Relaxed structures: CuCdGaS3

In CuCdGaS3, a fraction x of the Cd atoms was replaced by Zn. Every composition used one cell of 12 atoms with 2 of these sites, and the atoms and the lattice relaxed.

CuCdGaS3 (Cm), relaxed in HSE06:
{"group": "Cm", "cell": {"a": 6.792, "b": 11.67, "c": 6.809, "beta": 110.81}, "sites": [["Cd", "4b", 0.1726, 0.329, 0.5087], ["Cu", "4b", 0.1617, 0.1617, 0.9811], ["Ga", "2a", 0.1702, 0.5, 0.9773], ["Ga", "2a", 0.1828, 0, 0.496], ["S", "2a", 0.2978, 0, 0.8603], ["S", "2a", 0.3109, 0.5, 0.3559], ["S", "4b", 0.2783, 0.1551, 0.3525], ["S", "4b", 0.2967, 0.3336, 0.8979]]}

CuCdGaS3 (Cm), relaxed in PBEsol:
{"group": "Cm", "cell": {"a": 6.681, "b": 11.511, "c": 6.72, "beta": 110.04}, "sites": [["Cd", "4b", 0.172, 0.328, 0.5108], ["Cu", "4b", 0.1624, 0.1615, 0.9809], ["Ga", "2a", 0.1696, 0.5, 0.9777], ["Ga", "2a", 0.1826, 0, 0.4964], ["S", "2a", 0.2917, 0, 0.8645], ["S", "2a", 0.3089, 0.5, 0.3569], ["S", "4b", 0.2778, 0.156, 0.345], ["S", "4b", 0.3017, 0.33, 0.9005]]}

CuCdGaS3 (Cm), relaxed in r2SCAN:
{"group": "Cm", "cell": {"a": 6.741, "b": 11.602, "c": 6.776, "beta": 110.45}, "sites": [["Cd", "4b", 0.1735, 0.3279, 0.5104], ["Cu", "4b", 0.1615, 0.1612, 0.9803], ["Ga", "2a", 0.1697, 0.5, 0.9783], ["Ga", "2a", 0.1827, 0, 0.4955], ["S", "2a", 0.2938, 0, 0.8617], ["S", "2a", 0.3105, 0.5, 0.3563], ["S", "4b", 0.2781, 0.1549, 0.3477], ["S", "4b", 0.2988, 0.3317, 0.9005]]}

CuCdGaS3 (Cm), relaxed in r2SCAN+D4:
{"group": "Cm", "cell": {"a": 6.71, "b": 11.555, "c": 6.749, "beta": 110.48}, "sites": [["Cd", "4b", 0.1507, 0.3278, 0.4892], ["Cu", "4b", 0.164, 0.161, 0.0202], ["Ga", "2a", 0.1421, 0, 0.5046], ["Ga", "2a", 0.156, 0.5, 0.0216], ["S", "2a", 0.0147, 0.5, 0.6436], ["S", "2a", 0.0319, 0, 0.1383], ["S", "4b", 0.0265, 0.3315, 0.0989], ["S", "4b", 0.0465, 0.1549, 0.6528]]}

CuCdGaS3 (Cm), relaxed in HSEsol:
{"group": "Cm", "cell": {"a": 6.704, "b": 11.531, "c": 6.725, "beta": 110.66}, "sites": [["Cd", "4b", 0.1729, 0.3287, 0.5091], ["Cu", "4b", 0.1618, 0.1615, 0.9809], ["Ga", "2a", 0.1697, 0.5, 0.9777], ["Ga", "2a", 0.1827, 0, 0.4962], ["S", "2a", 0.2961, 0, 0.8615], ["S", "2a", 0.3101, 0.5, 0.3564], ["S", "4b", 0.2784, 0.1554, 0.3503], ["S", "4b", 0.2978, 0.3326, 0.8987]]}

Cu2ZnCdGa2S6 (P1), relaxed in PBEsol:
12
Lattice="6.2969 1.8887 -0.0059 3.9866 -1.8987 4.8727 2.3174 -3.7912 -4.878" pbc="T T T"
Cu 2.297 -3.73 -4.797
Ga 5.75 -3.725 -3.065
S 3.507 -3.949 -2.884
Cd 2.855 -1.944 -1.616
Cu 9.194 -3.757 -1.508
S 6.949 -3.834 -1.138
S 6.711 0.041 -1.108
Zn 6.38 -1.951 0.02
S 10.332 -3.798 0.465
S 4.088 -1.905 0.622
Ga 9.704 -1.975 1.726
S 7.47 -1.751 2.052

Cu2ZnCdGa2S6 (P1), relaxed in r2SCAN:
12
Lattice="6.3448 1.8976 -0.0117 4.0125 -1.9079 4.9114 2.3382 -3.8046 -4.9194" pbc="T T T"
Cu 2.32 -3.739 -4.834
Ga 5.799 -3.742 -3.094
S 3.56 -3.954 -2.909
Cd 2.869 -1.95 -1.625
Cu 9.268 -3.769 -1.526
S 6.992 -3.839 -1.167
S 6.751 0.032 -1.139
Zn 6.425 -1.959 0.015
S 10.401 -3.812 0.486
S 4.116 -1.917 0.635
Ga 9.773 -1.98 1.735
S 7.538 -1.768 2.048

Cu2ZnCdGa2S6 (P1), relaxed in r2SCAN+D4:
12
Lattice="6.3189 1.8889 -0.0114 3.9966 -1.9001 4.8914 2.3288 -3.788 -4.8989" pbc="T T T"
Cu 2.31 -3.721 -4.814
Ga 5.778 -3.726 -3.082
S 3.545 -3.938 -2.898
Cd 2.856 -1.942 -1.617
Cu 9.232 -3.754 -1.517
S 6.967 -3.823 -1.162
S 6.722 0.033 -1.131
Zn 6.398 -1.952 0.016
S 10.361 -3.796 0.482
S 4.1 -1.909 0.632
Ga 9.733 -1.973 1.728
S 7.505 -1.76 2.041

Cu2ZnCdGa2S6 (P1), relaxed in HSEsol:
12
Lattice="6.3094 1.8859 -0.0135 3.988 -1.8936 4.8872 2.325 -3.7758 -4.896" pbc="T T T"
Cu 2.307 -3.713 -4.811
Ga 5.764 -3.713 -3.08
S 3.545 -3.914 -2.888
Cd 2.859 -1.932 -1.617
Cu 9.214 -3.741 -1.519
S 6.943 -3.806 -1.171
S 6.726 0.031 -1.144
Zn 6.384 -1.942 0.013
S 10.335 -3.785 0.496
S 4.083 -1.899 0.627
Ga 9.718 -1.962 1.725
S 7.497 -1.763 2.035

CuZnGaS3 (Cm), relaxed in PBEsol:
{"group": "Cm", "cell": {"a": 6.5, "b": 11.23, "c": 6.498, "beta": 109.63}, "sites": [["Cu", "4b", 0.1671, 0.1664, 0.9888], ["Ga", "2a", 0.1688, 0.5, 0.9729], ["Ga", "2a", 0.1806, 0, 0.4999], ["S", "2a", 0.2919, 0, 0.8734], ["S", "2a", 0.2957, 0.5, 0.3636], ["S", "4b", 0.2886, 0.1657, 0.3604], ["S", "4b", 0.2991, 0.3307, 0.8763], ["Zn", "4b", 0.167, 0.33, 0.5045]]}

CuZnGaS3 (Cm), relaxed in r2SCAN:
{"group": "Cm", "cell": {"a": 6.543, "b": 11.298, "c": 6.538, "beta": 109.77}, "sites": [["Cu", "4b", 0.1672, 0.1665, 0.9886], ["Ga", "2a", 0.169, 0.5, 0.9733], ["Ga", "2a", 0.1803, 0, 0.4995], ["S", "2a", 0.294, 0, 0.871], ["S", "2a", 0.2968, 0.5, 0.3628], ["S", "4b", 0.2885, 0.1649, 0.3628], ["S", "4b", 0.2975, 0.3322, 0.8757], ["Zn", "4b", 0.167, 0.3299, 0.5045]]}

CuZnGaS3 (Cm), relaxed in r2SCAN+D4:
{"group": "Cm", "cell": {"a": 6.515, "b": 11.252, "c": 6.511, "beta": 109.77}, "sites": [["Cu", "4b", 0.1674, 0.1665, 0.9887], ["Ga", "2a", 0.169, 0.5, 0.9735], ["Ga", "2a", 0.1802, 0, 0.4995], ["S", "2a", 0.2938, 0, 0.8713], ["S", "2a", 0.2965, 0.5, 0.3629], ["S", "4b", 0.2885, 0.165, 0.3625], ["S", "4b", 0.2977, 0.3321, 0.8757], ["Zn", "4b", 0.167, 0.33, 0.5043]]}

CuZnGaS3 (Cm), relaxed in HSEsol:
{"group": "Cm", "cell": {"a": 6.513, "b": 11.246, "c": 6.507, "beta": 109.85}, "sites": [["Cu", "4b", 0.1579, 0.1664, 0.0115], ["Ga", "2a", 0.1449, 0, 0.5007], ["Ga", "2a", 0.156, 0.5, 0.0264], ["S", "2a", 0.0279, 0.5, 0.6376], ["S", "2a", 0.0297, 0, 0.1301], ["S", "4b", 0.0283, 0.3329, 0.1244], ["S", "4b", 0.0366, 0.1647, 0.6361], ["Zn", "4b", 0.1581, 0.3302, 0.4957]]}
